Relaxed surfaces of ScTa2C3 (P-3m1)

Miller indices refer to the conventional cell with roughly a = 3.2 Å, c = 7.8 Å. A slab's termination, or an adsorbate's site, needn't be the most stable one. Unless it was free, the lattice is the bulk crystal's, which may come from another functional.

A (01-12) slab (12 C, 4 Sc and 8 Ta atoms), relaxed in RPBE:
24
Lattice="3.2043 0 0 0 9.671 0 0 0 21.8369" pbc="T T F"
C 1.602 1.741 7.417
C 1.602 4.844 7.499
C 1.602 7.945 7.521
Sc 0 9.666 7.491
Ta 0 3.228 7.629
Ta 0 6.416 7.696
C 0 3.282 9.712
Sc 1.602 1.578 9.786
Ta 1.602 4.827 9.841
C 0 6.415 9.776
Ta 1.602 8.05 9.81
C 0 9.577 9.792
C 1.602 4.871 12.045
Ta 0 6.399 12.027
Ta 0 9.622 11.996
C 1.602 1.496 12.125
Sc 0 3.2 12.05
C 1.602 8.034 12.061
Ta 1.602 8.032 14.141
Ta 1.602 1.55 14.208
Sc 1.602 4.783 14.346
C 0 6.504 14.316
C 0 9.604 14.338
C 0 3.037 14.42

A (01-12) slab with H added as an adsorbate (24 C, 1 H, 8 Sc and 16 Ta atoms), relaxed in RPBE with the first 24 atoms held:
49
Lattice="6.4087 0 0 0 9.671 0 0 0 21.8369" pbc="T T F"
C 1.602 1.741 6.167
C 4.806 1.741 6.167
C 1.602 4.844 6.249
C 4.806 4.844 6.249
Sc 0 9.666 6.241
Sc 3.204 9.666 6.241
C 1.602 7.945 6.271
C 4.806 7.945 6.271
Ta 0 3.228 6.379
Ta 3.204 3.228 6.379
Ta 0 6.416 6.446
Ta 3.204 6.416 6.446
Sc 1.602 1.578 8.536
Sc 4.806 1.578 8.536
C 0 3.282 8.462
C 3.204 3.282 8.462
C 0 6.415 8.526
C 3.204 6.415 8.526
C 0 9.577 8.542
C 3.204 9.577 8.542
Ta 1.602 4.827 8.591
Ta 4.806 4.827 8.591
Ta 1.602 8.05 8.56
Ta 4.806 8.05 8.56
Ta 0 9.614 10.749
Ta 3.204 9.607 10.742
Sc 0 3.218 10.813
Sc 3.204 3.203 10.794
C 1.602 4.87 10.801
C 4.807 4.87 10.801
Ta 0 6.406 10.77
Ta 3.204 6.412 10.76
C 1.601 8.032 10.814
C 4.807 8.032 10.814
C 1.599 1.502 10.889
C 4.809 1.502 10.889
Ta 1.648 1.5 12.949
Ta 4.761 1.5 12.949
Ta 1.599 8.022 12.891
Ta 4.81 8.022 12.891
Sc 1.625 4.814 13.068
Sc 4.784 4.814 13.068
C 0 6.503 13.064
C 3.204 6.499 13.078
C 0 9.597 13.083
C 3.204 9.601 13.108
C 3.204 3.021 13.168
C 0 3.052 13.265
H 0.002 3.484 14.308
